Relaxed surfaces of Al2SiS (I-42d)

Miller indices refer to the conventional cell with roughly a = 5.5 Å, c = 11.1 Å. A slab's termination, or an adsorbate's site, needn't be the most stable one. Unless it was free, the lattice is the bulk crystal's, which may come from another functional.

A (110) slab with CO added as an adsorbate (Al8COS4Si4), relaxed in RPBE with the first 8 atoms held:
18
Lattice="6.9566 0 0 -2.4078 6.5266 0 0 0 19.9244" pbc="T T F"
Si 2.409 3.233 5.338
S 6.818 0.084 5.71
Al 0.389 2.296 6.332
Al 2.372 5.491 6.267
Al 3.319 2.519 7.503
Al -1.399 5.796 7.638
S 5.672 3.342 7.689
Si 3.297 0.083 7.805
Si 6.798 0.097 9.631
S 2.208 3.354 9.73
Al 2.099 5.823 9.778
Al -0.163 2.541 9.891
Al -1.09 5.504 11.175
Al 3.714 2.377 11.317
S 3.368 0.073 11.727
Si -1.053 3.241 12.073
C 2.702 2.953 13.125
O 2.492 3.339 14.179

A (110) slab with CO added as an adsorbate (Al8COS4Si4), relaxed in RPBE with the first 8 atoms held:
18
Lattice="6.9566 0 0 -2.4078 6.5266 0 0 0 19.9244" pbc="T T F"
Si 2.409 3.233 5.338
S 6.818 0.084 5.71
Al 0.389 2.296 6.332
Al 2.372 5.491 6.267
Al 3.319 2.519 7.503
Al -1.399 5.796 7.638
S 5.672 3.342 7.689
Si 3.297 0.083 7.805
S 2.424 3.231 9.6
Al 0.009 2.518 9.728
Si 6.712 0.074 9.767
Al 1.96 5.593 9.769
C -0.264 3.952 11.044
O 0.533 5.171 10.986
Al -0.942 6.248 11.539
Al 3.604 2.559 11.576
Si 5.443 3.986 12.364
S 2.434 1.271 12.88
